Relaxed structures from a DFT study of interstitial La at the 90° Shockley partial in Si (Fd-3m)

They can include metastable forms and reference structures, such as a clean host or a free molecule. Learned potentials proposed many of the starting structures, and made any amorphous part.

The defect in the dipole's cell (LaSi576, charge +3), relaxed in r2SCAN:
577
Lattice="18.8602 -18.9094 0.0129 21.0645 18.9094 -0.0214 0 0 15.3992" pbc="T T T"
Si 19.665 -16.148 0.027
Si 21.849 -15.344 0.022
Si 15.082 -12.987 0.017
Si 21.748 -12.989 0.015
Si 17.304 -12.196 0.017
Si 23.931 -12.161 0.013
Si 10.552 -9.86 0.01
Si 17.265 -9.832 0.013
Si 23.899 -9.821 0.009
Si 19.49 -9.051 0.011
Si 19.513 -6.692 0.012
Si 26.119 -6.706 0.003
Si 8.26 -5.881 0.008
Si 15.068 -5.895 0.005
Si 21.74 -5.906 0.01
Si 28.334 -5.946 0.027
Si 28.367 -3.602 0.043
Si 34.821 -3.647 0.001
Si 15.162 -3.529 0.004
Si 21.834 -3.548 0.012
Si 3.692 -2.758 0.023
Si 17.434 -2.756 0.005
Si 24.067 -2.762 0.008
Si 17.725 -0.406 0.013
Si 1.114 0.401 0.049
Si 19.96 0.399 -0.003
Si 20.247 2.748 0.005
Si 34.039 2.704 0.027
Si 7.346 2.79 0.001
Si 13.742 2.895 0.015
Si 22.495 3.547 0.006
Si 15.948 3.608 0.005
Si 36.247 3.56 0.01
Si 16.012 5.943 0.009
Si 22.609 5.904 0.003
Si 29.359 5.852 0.02
Si 31.612 6.644 -0.003
Si 18.222 6.711 0.003
Si 24.853 6.681 0.006
Si 24.89 9.047 0.002
Si 11.643 9.06 -0.008
Si 18.248 9.056 0.007
Si 13.846 9.826 0.025
Si 20.456 9.844 0.001
Si 27.125 9.83 0.012
Si 20.431 12.197 0.004
Si 27.106 12.206 -0.001
Si 16.023 12.928 -0.007
Si 22.637 12.992 -0.002
Si 22.551 15.349 0
Si 18.117 16.121 -0.004
Si 3.372 -0.399 0.089
Si 7.635 0.428 0.072
Si 29.286 3.457 0.094
Si 13.825 12.16 0.06
Si 30.586 -2.884 0.174
Si 13.345 0.614 0.261
Si 31.141 -0.671 0.775
Si 11.134 0.617 1.254
Si 33.37 -0.623 1.7
Si 11.719 -3.422 1.804
Si 10.58 2.868 1.759
Si 16.34 -16.147 1.945
Si 18.539 -15.34 1.944
Si 18.432 -12.985 1.938
Si 25.03 -12.96 1.923
Si 13.903 -12.248 1.937
Si 20.639 -12.196 1.936
Si 13.896 -9.856 1.928
Si 20.599 -9.841 1.933
Si 27.187 -9.823 1.908
Si 16.135 -9.059 1.939
Si 29.405 -9.103 1.928
Si 9.431 -9.039 1.938
Si 22.807 -9.044 1.934
Si 29.397 -6.784 1.937
Si 16.164 -6.684 1.941
Si 22.828 -6.695 1.933
Si 9.437 -6.634 1.926
Si 18.41 -5.907 1.938
Si 25.043 -5.916 1.928
Si 11.687 -5.821 1.867
Si 25.125 -3.566 1.932
Si 4.842 -3.534 1.95
Si 18.507 -3.544 1.941
Si 33.754 -2.916 1.943
Si 20.756 -2.754 1.933
Si 14.053 -2.7 1.907
Si 21.022 -0.403 1.916
Si 27.592 -0.442 1.9
Si 23.29 0.39 1.871
Si 37.719 0.402 1.926
Si 23.601 2.738 1.918
Si 4.089 2.76 1.936
Si 16.957 2.757 1.935
Si 32.734 3.396 1.928
Si 19.181 3.549 1.93
Si 25.893 3.498 1.92
Si 6.238 3.609 1.905
Si 12.713 3.73 1.921
Si 32.727 5.809 1.918
Si 19.291 5.903 1.928
Si 25.979 5.873 1.92
Si 12.735 6.037 1.93
Si 14.947 6.742 1.934
Si 21.514 6.699 1.927
Si 8.347 6.765 1.862
Si 28.266 9.038 1.934
Si 14.952 9.07 1.947
Si 21.554 9.057 1.928
Si 17.152 9.845 1.931
Si 23.778 9.847 1.924
Si 17.122 12.187 1.934
Si 23.76 12.21 1.925
Si 19.313 12.983 1.926
Si 25.982 13.01 1.924
Si 19.222 15.333 1.923
Si 21.406 16.14 1.919
Si 21.092 18.498 1.93
Si 31.591 -6.025 2.028
Si 27.342 -2.797 1.967
Si 7.064 -2.705 1.956
Si 14.522 -0.372 2.007
Si 4.497 0.415 2.007
Si 16.736 0.404 1.959
Si 30.388 2.644 2.039
Si 28.239 6.639 1.961
Si 31.578 -3.702 2.109
Si 6.805 -0.339 2.11
Si 29.778 0.349 2.358
Si 11.233 -0.341 3.46
Si 34.268 0.341 3.704
Si 9.475 3.683 3.695
Si 26.09 -9.074 3.839
Si 12.777 -9.026 3.843
Si 12.791 -6.627 3.822
Si 24.061 -2.764 3.85
Si 10.66 -2.648 3.753
Si 24.272 -0.411 3.824
Si 36.58 -0.424 3.798
Si 1.114 0.404 3.847
Si 26.488 0.369 3.781
Si 33.998 2.707 3.818
Si 13.683 2.783 3.826
Si 22.5 3.545 3.837
Si 36.222 3.539 3.833
Si 22.619 5.906 3.844
Si 9.453 6.007 3.764
Si 31.605 6.645 3.845
Si 24.864 6.69 3.839
Si 24.907 9.065 3.843
Si 27.144 9.87 3.847
Si 27.148 12.259 3.843
Si 22.624 12.983 3.847
Si 22.528 15.339 3.842
Si 18.117 16.14 3.845
Si 19.661 -16.147 3.866
Si 21.846 -15.34 3.869
Si 15.074 -13.005 3.854
Si 21.741 -12.991 3.86
Si 17.298 -12.209 3.859
Si 23.933 -12.195 3.856
Si 10.549 -9.862 3.858
Si 23.891 -9.853 3.855
Si 17.266 -9.845 3.857
Si 19.491 -9.059 3.857
Si 19.516 -6.701 3.856
Si 26.088 -6.747 3.851
Si 28.304 -6.049 3.857
Si 15.052 -5.868 3.862
Si 21.74 -5.908 3.856
Si 8.324 -5.802 3.86
Si 28.324 -3.743 3.868
Si 21.835 -3.554 3.852
Si 34.828 -3.621 3.893
Si 15.12 -3.491 3.869
Si 8.316 -3.388 3.853
Si 3.662 -2.768 3.864
Si 17.41 -2.742 3.865
Si 3.345 -0.408 3.87
Si 17.705 -0.393 3.92
Si 13.428 0.426 3.9
Si 19.971 0.398 3.869
Si 20.254 2.749 3.85
Si 26.969 2.695 3.873
Si 7.304 2.892 3.856
Si 15.897 3.557 3.856
Si 29.354 5.832 3.909
Si 15.99 5.908 3.858
Si 18.204 6.689 3.852
Si 11.645 6.77 3.852
Si 18.237 9.038 3.852
Si 11.639 9.089 3.86
Si 13.855 9.813 3.882
Si 20.444 9.836 3.852
Si 13.843 12.136 3.918
Si 20.418 12.191 3.85
Si 16.022 12.948 3.869
Si 30.455 -2.871 4.036
Si 29.306 3.433 3.969
Si 7.714 0.603 4.124
Si 29.891 -0.624 4.558
Si 9.913 0.607 5.125
Si 27.668 -0.626 5.522
Si 10.449 2.851 5.628
Si 11.709 -3.432 5.738
Si 33.411 -0.44 5.728
Si 37.718 0.396 5.708
Si 8.361 6.746 5.713
Si 21.121 18.506 5.745
Si 16.323 -16.155 5.775
Si 18.528 -15.351 5.788
Si 18.424 -12.994 5.785
Si 25.029 -12.945 5.794
Si 13.949 -12.195 5.775
Si 20.632 -12.205 5.786
Si 20.589 -9.851 5.784
Si 13.919 -9.821 5.766
Si 27.195 -9.831 5.759
Si 22.797 -9.062 5.779
Si 29.401 -9.072 5.795
Si 9.427 -9.039 5.781
Si 16.154 -9.043 5.778
Si 29.396 -6.75 5.802
Si 16.178 -6.677 5.776
Si 22.81 -6.717 5.781
Si 9.435 -6.639 5.783
Si 25.021 -5.951 5.775
Si 18.421 -5.905 5.779
Si 11.681 -5.828 5.761
Si 4.826 -3.552 5.779
Si 25.074 -3.617 5.778
Si 18.519 -3.547 5.777
Si 27.283 -2.907 5.768
Si 20.766 -2.754 5.776
Si 33.706 -2.801 5.791
Si 7.034 -2.71 5.769
Si 14.014 -2.693 5.817
Si 21.033 -0.404 5.784
Si 4.331 0.408 5.818
Si 16.577 0.409 5.845
Si 23.263 0.406 5.757
Si 4.093 2.772 5.778
Si 16.947 2.751 5.784
Si 23.567 2.753 5.77
Si 19.18 3.541 5.775
Si 25.833 3.537 5.756
Si 32.86 3.528 5.761
Si 6.247 3.63 5.798
Si 12.66 3.584 5.754
Si 12.704 5.928 5.762
Si 19.29 5.899 5.776
Si 25.959 5.902 5.773
Si 32.792 5.898 5.76
Si 14.915 6.695 5.785
Si 21.517 6.689 5.771
Si 28.209 6.692 5.785
Si 14.937 9.034 5.802
Si 21.555 9.047 5.772
Si 28.252 9.07 5.777
Si 17.144 9.813 5.779
Si 23.779 9.834 5.771
Si 17.126 12.154 5.777
Si 23.755 12.198 5.767
Si 19.311 12.982 5.774
Si 25.975 12.993 5.768
Si 19.227 15.338 5.768
Si 21.414 16.143 5.769
Si 31.598 -6.004 5.85
Si 31.579 -3.679 5.903
Si 6.536 -0.376 5.88
Si 14.257 -0.332 5.947
Si 30.639 2.689 5.863
Si 31.229 0.386 6.182
Si 9.818 -0.373 7.308
Si 26.7 0.334 7.498
Si 10.41 -2.681 7.596
Si 24.392 -0.415 7.625
Si 34.547 0.386 7.586
Si 26.956 2.694 7.643
Si 29.238 3.5 7.621
Si 9.469 3.675 7.586
Si 9.444 5.997 7.64
Si 19.669 -16.148 7.706
Si 21.852 -15.344 7.714
Si 15.088 -12.98 7.701
Si 21.749 -12.988 7.71
Si 17.31 -12.192 7.71
Si 23.933 -12.16 7.71
Si 10.549 -9.846 7.709
Si 17.267 -9.829 7.708
Si 23.901 -9.819 7.706
Si 12.788 -9.044 7.691
Si 19.492 -9.05 7.709
Si 26.11 -9.041 7.684
Si 12.814 -6.66 7.672
Si 19.513 -6.691 7.709
Si 26.123 -6.701 7.699
Si 8.26 -5.882 7.707
Si 15.069 -5.893 7.703
Si 21.74 -5.906 7.706
Si 28.341 -5.941 7.722
Si 28.379 -3.594 7.725
Si 34.82 -3.64 7.685
Si 8.189 -3.508 7.697
Si 15.162 -3.528 7.703
Si 21.831 -3.548 7.705
Si 3.692 -2.759 7.718
Si 17.434 -2.755 7.703
Si 24.063 -2.761 7.693
Si 17.724 -0.406 7.711
Si 36.75 -0.421 7.664
Si 1.111 0.4 7.722
Si 19.96 0.399 7.692
Si 20.246 2.748 7.704
Si 34.057 2.72 7.664
Si 7.346 2.789 7.699
Si 13.743 2.895 7.716
Si 22.493 3.547 7.701
Si 15.95 3.607 7.707
Si 36.264 3.568 7.69
Si 16.014 5.941 7.71
Si 22.608 5.904 7.702
Si 29.344 5.884 7.697
Si 11.648 6.737 7.683
Si 18.223 6.71 7.703
Si 24.851 6.682 7.702
Si 31.605 6.664 7.673
Si 24.89 9.048 7.702
Si 11.644 9.059 7.691
Si 18.249 9.055 7.706
Si 13.848 9.822 7.727
Si 20.457 9.844 7.698
Si 27.124 9.831 7.711
Si 20.431 12.198 7.694
Si 27.105 12.207 7.7
Si 16.023 12.933 7.693
Si 22.638 12.992 7.694
Si 22.551 15.35 7.69
Si 18.117 16.124 7.693
Si 3.37 -0.399 7.778
Si 7.635 0.427 7.769
Si 13.828 12.156 7.761
Si 30.6 -2.858 7.87
Si 13.345 0.613 7.962
Si 31.13 -0.6 8.377
Si 11.134 0.617 8.955
Si 33.428 -0.628 9.359
Si 11.719 -3.422 9.505
Si 10.579 2.868 9.459
Si 32.783 3.471 9.543
Si 16.38 -16.143 9.61
Si 18.572 -15.334 9.633
Si 18.439 -12.98 9.632
Si 25.029 -12.959 9.621
Si 13.926 -12.233 9.626
Si 20.645 -12.194 9.633
Si 13.899 -9.842 9.625
Si 20.599 -9.84 9.63
Si 27.187 -9.821 9.606
Si 16.142 -9.053 9.636
Si 29.406 -9.101 9.626
Si 9.428 -9.035 9.638
Si 22.806 -9.048 9.633
Si 29.398 -6.78 9.634
Si 16.165 -6.679 9.639
Si 22.819 -6.701 9.631
Si 9.436 -6.631 9.628
Si 18.411 -5.905 9.636
Si 25.034 -5.931 9.624
Si 11.687 -5.821 9.567
Si 25.092 -3.584 9.624
Si 4.842 -3.535 9.648
Si 18.506 -3.543 9.639
Si 27.313 -2.852 9.649
Si 33.761 -2.928 9.642
Si 20.756 -2.754 9.629
Si 14.054 -2.7 9.607
Si 27.419 -0.503 9.552
Si 21.019 -0.402 9.612
Si 23.285 0.391 9.559
Si 37.765 0.409 9.592
Si 23.595 2.738 9.616
Si 30.209 2.747 9.603
Si 4.088 2.76 9.632
Si 16.96 2.756 9.636
Si 19.184 3.548 9.632
Si 25.885 3.498 9.607
Si 6.237 3.609 9.603
Si 12.712 3.73 9.621
Si 19.292 5.902 9.629
Si 25.974 5.873 9.619
Si 32.731 5.868 9.607
Si 12.735 6.037 9.63
Si 14.949 6.739 9.635
Si 21.515 6.698 9.627
Si 8.347 6.766 9.561
Si 28.264 9.038 9.637
Si 14.954 9.066 9.647
Si 21.555 9.056 9.626
Si 17.154 9.843 9.63
Si 23.778 9.846 9.625
Si 17.126 12.186 9.628
Si 23.76 12.21 9.623
Si 19.321 12.973 9.621
Si 25.982 13.009 9.625
Si 19.238 15.321 9.606
Si 21.418 16.137 9.615
Si 21.125 18.497 9.619
Si 31.593 -6.021 9.726
Si 7.063 -2.706 9.655
Si 14.524 -0.373 9.709
Si 4.494 0.415 9.7
Si 16.739 0.402 9.66
Si 28.234 6.637 9.653
Si 31.576 -3.693 9.796
Si 6.803 -0.339 9.806
Si 29.562 0.293 9.89
Si 11.233 -0.341 11.16
Si 34.525 0.296 11.424
La 31.832 1.181 11.372
Si 9.472 3.684 11.394
Si 26.088 -9.077 11.539
Si 12.779 -9.026 11.545
Si 12.791 -6.626 11.523
Si 10.66 -2.648 11.453
Si 36.762 -0.465 11.514
Si 24.237 -0.413 11.528
Si 1.125 0.406 11.549
Si 26.448 0.363 11.488
Si 13.683 2.783 11.526
Si 34.182 2.799 11.493
Si 22.507 3.543 11.543
Si 22.62 5.906 11.546
Si 9.452 6.008 11.463
Si 31.605 6.648 11.55
Si 24.864 6.688 11.542
Si 24.907 9.063 11.544
Si 20.422 12.188 11.55
Si 27.148 12.256 11.546
Si 22.627 12.982 11.547
Si 22.533 15.337 11.543
Si 18.154 16.093 11.547
Si 19.669 -16.146 11.568
Si 15.309 -15.314 11.551
Si 21.852 -15.34 11.569
Si 15.097 -12.961 11.554
Si 21.742 -12.991 11.561
Si 17.323 -12.189 11.558
Si 23.934 -12.196 11.556
Si 10.547 -9.855 11.56
Si 23.889 -9.854 11.555
Si 17.273 -9.83 11.557
Si 19.498 -9.053 11.557
Si 26.08 -6.751 11.551
Si 19.517 -6.696 11.556
Si 28.298 -6.059 11.556
Si 15.053 -5.868 11.563
Si 21.74 -5.908 11.556
Si 8.323 -5.801 11.562
Si 28.298 -3.753 11.57
Si 21.828 -3.554 11.552
Si 34.845 -3.622 11.588
Si 15.121 -3.491 11.569
Si 8.314 -3.387 11.553
Si 3.666 -2.767 11.565
Si 24.052 -2.768 11.551
Si 17.413 -2.743 11.566
Si 3.353 -0.407 11.57
Si 17.71 -0.393 11.622
Si 13.428 0.426 11.6
Si 19.978 0.397 11.572
Si 20.259 2.747 11.554
Si 26.939 2.688 11.571
Si 7.3 2.893 11.555
Si 15.898 3.555 11.556
Si 29.353 5.842 11.612
Si 15.99 5.907 11.559
Si 18.205 6.688 11.552
Si 11.644 6.772 11.551
Si 18.238 9.037 11.551
Si 11.639 9.092 11.559
Si 13.857 9.815 11.58
Si 20.446 9.834 11.552
Si 27.145 9.864 11.553
Si 13.845 12.139 11.615
Si 16.028 12.943 11.566
Si 30.438 -2.891 11.721
Si 29.269 3.434 11.682
Si 7.71 0.604 11.823
Si 29.723 -0.69 12.272
Si 9.911 0.608 12.824
Si 27.569 -0.646 13.268
Si 10.447 2.852 13.327
Si 11.709 -3.433 13.438
Si 8.361 6.747 13.413
Si 16.35 -16.151 13.514
Si 18.551 -15.345 13.498
Si 18.428 -12.988 13.492
Si 25.028 -12.945 13.495
Si 13.952 -12.203 13.484
Si 20.636 -12.204 13.488
Si 20.589 -9.851 13.486
Si 13.916 -9.825 13.468
Si 27.194 -9.83 13.46
Si 22.796 -9.065 13.48
Si 29.4 -9.07 13.495
Si 9.427 -9.042 13.488
Si 16.154 -9.046 13.481
Si 16.176 -6.679 13.478
Si 22.804 -6.722 13.483
Si 29.392 -6.747 13.505
Si 9.434 -6.641 13.484
Si 25.014 -5.961 13.478
Si 31.596 -6.001 13.543
Si 18.421 -5.906 13.481
Si 11.681 -5.829 13.462
Si 4.826 -3.551 13.481
Si 25.052 -3.63 13.483
Si 18.519 -3.548 13.48
Si 27.261 -2.938 13.482
Si 20.768 -2.755 13.481
Si 33.719 -2.829 13.49
Si 7.033 -2.708 13.47
Si 14.014 -2.694 13.517
Si 33.454 -0.468 13.462
Si 21.038 -0.405 13.493
Si 4.329 0.409 13.524
Si 16.579 0.409 13.545
Si 23.27 0.403 13.48
Si 37.769 0.405 13.456
Si 4.091 2.772 13.483
Si 16.947 2.75 13.484
Si 23.576 2.751 13.479
Si 19.181 3.541 13.476
Si 25.847 3.533 13.481
Si 32.896 3.51 13.488
Si 6.246 3.631 13.5
Si 12.659 3.584 13.453
Si 12.703 5.929 13.461
Si 19.29 5.899 13.476
Si 25.961 5.898 13.476
Si 32.788 5.893 13.461
Si 14.914 6.696 13.484
Si 21.517 6.689 13.473
Si 28.216 6.67 13.508
Si 14.937 9.035 13.501
Si 21.555 9.048 13.474
Si 28.256 9.057 13.483
Si 17.145 9.812 13.478
Si 23.779 9.834 13.472
Si 17.129 12.153 13.479
Si 23.755 12.198 13.469
Si 19.318 12.97 13.478
Si 25.975 12.994 13.469
Si 19.245 15.323 13.486
Si 21.426 16.14 13.474
Si 21.157 18.505 13.462
Si 31.573 -3.671 13.603
Si 6.535 -0.374 13.583
Si 14.259 -0.333 13.646
Si 30.607 2.704 13.659
Si 31.142 0.287 14.007
Si 9.817 -0.373 15.007
Si 10.41 -2.68 15.295
Si 24.41 -0.418 15.349
Si 26.723 0.337 15.279
Si 34.534 0.375 15.341
Si 9.469 3.676 15.286
Si 9.444 5.998 15.34
Si 12.787 -9.049 15.396
Si 26.107 -9.044 15.386
Si 12.814 -6.663 15.373
Si 8.188 -3.508 15.397
Si 36.743 -0.426 15.374
Si 26.988 2.693 15.367
Si 11.647 6.738 15.382
